Relaxed crystal structures

FeClF2 (I41/amd), relaxed in r2SCAN+U:
{"group": "I4_1/amd", "origin": 2, "cell": {"a": 8.163, "c": 9.523}, "sites": [["Fe", "8c", 0, 0, 0], ["Cl", "8e", 0, 0.25, 0.1339], ["F", "16g", 0.8346, 0.0846, 0.875]]}

MnFeF6 (P-421m), relaxed in r2SCAN+U:
{"group": "P-42_1m", "cell": {"a": 4.878, "c": 8.574}, "sites": [["Mn", "2c", 0, 0.5, 0.0735], ["Fe", "2c", 0, 0.5, 0.4268], ["F", "4e", 0.3045, 0.8045, 0.0713], ["F", "4e", 0.3252, 0.8252, 0.7545], ["F", "4e", 0.2814, 0.7814, 0.435]]}

FePdF6 (C2/c), relaxed in r2SCAN+U:
{"group": "C2/c", "cell": {"a": 10.749, "b": 10.515, "c": 7.489, "beta": 136.61}, "sites": [["Pd", "4a", 0, 0, 0], ["Fe", "4d", 0.25, 0.25, 0.5], ["F", "4e", 0, 0.9292, 0.25], ["F", "4e", 0, 0.303, 0.25], ["F", "8f", 0.7983, 0.1303, 0.8681], ["F", "8f", 0.1897, 0.1213, 0.2529]]}

CsAgFeF6 (C2/c), relaxed in r2SCAN+U:
{"group": "C2/c", "cell": {"a": 11.078, "b": 10.57, "c": 7.546, "beta": 135.73}, "sites": [["Cs", "4e", 0, 0.6012, 0.25], ["Ag", "4a", 0, 0, 0], ["Fe", "4d", 0.25, 0.25, 0.5], ["F", "4e", 0, 0.9161, 0.25], ["F", "4e", 0, 0.2696, 0.25], ["F", "8f", 0.7514, 0.1323, 0.8126], ["F", "8f", 0.2239, 0.1122, 0.3028]]}

NiFeF6 (C2/c), relaxed in r2SCAN+U:
{"group": "C2/c", "cell": {"a": 10.244, "b": 10.118, "c": 7.041, "beta": 134.88}, "sites": [["Ni", "4a", 0, 0, 0], ["Fe", "4d", 0.25, 0.25, 0.5], ["F", "4e", 0, 0.9363, 0.25], ["F", "4e", 0, 0.3149, 0.25], ["F", "8f", 0.8108, 0.1289, 0.868], ["F", "8f", 0.1785, 0.1179, 0.2352]]}

FePdF6 (P-1), relaxed in r2SCAN+U:
{"group": "P-1", "cell": {"a": 5.071, "b": 5.449, "c": 7.425, "alpha": 83.77, "beta": 90.32, "gamma": 90.03}, "sites": [["Pd", "1a", 0, 0, 0], ["Pd", "1e", 0.5, 0.5, 0], ["Fe", "1b", 0, 0, 0.5], ["Fe", "1h", 0.5, 0.5, 0.5], ["F", "2i", 0.1532, 0.3204, 0.9247], ["F", "2i", 0.6807, 0.1561, 0.0749], ["F", "2i", 0.1357, 0.0155, 0.2451], ["F", "2i", 0.3639, 0.516, 0.2623], ["F", "2i", 0.2916, 0.1986, 0.5602], ["F", "2i", 0.795, 0.2929, 0.4384]]}

FePdF6 (C2/m), relaxed in r2SCAN+U:
{"group": "C2/m", "cell": {"a": 12.742, "b": 7.38, "c": 7.514, "beta": 124.51}, "sites": [["Fe", "4e", 0.25, 0.25, 0], ["Pd", "2a", 0, 0, 0], ["Pd", "2c", 0, 0, 0.5], ["F", "4i", 0.0744, 0, 0.3366], ["F", "4i", 0.3061, 0, 0.0509], ["F", "8j", 0.1241, 0.1899, 0.0649], ["F", "8j", 0.1286, 0.1967, 0.7034]]}

MnFeF6 (C2/m), relaxed in r2SCAN+U:
{"group": "C2/m", "cell": {"a": 12.567, "b": 7.312, "c": 7.394, "beta": 124.87}, "sites": [["Fe", "4e", 0.25, 0.25, 0], ["Mn", "2a", 0, 0, 0], ["Mn", "2c", 0, 0, 0.5], ["F", "4i", 0.0617, 0, 0.3289], ["F", "4i", 0.3109, 0, 0.0562], ["F", "8j", 0.1205, 0.1804, 0.0595], ["F", "8j", 0.1289, 0.1905, 0.6974]]}
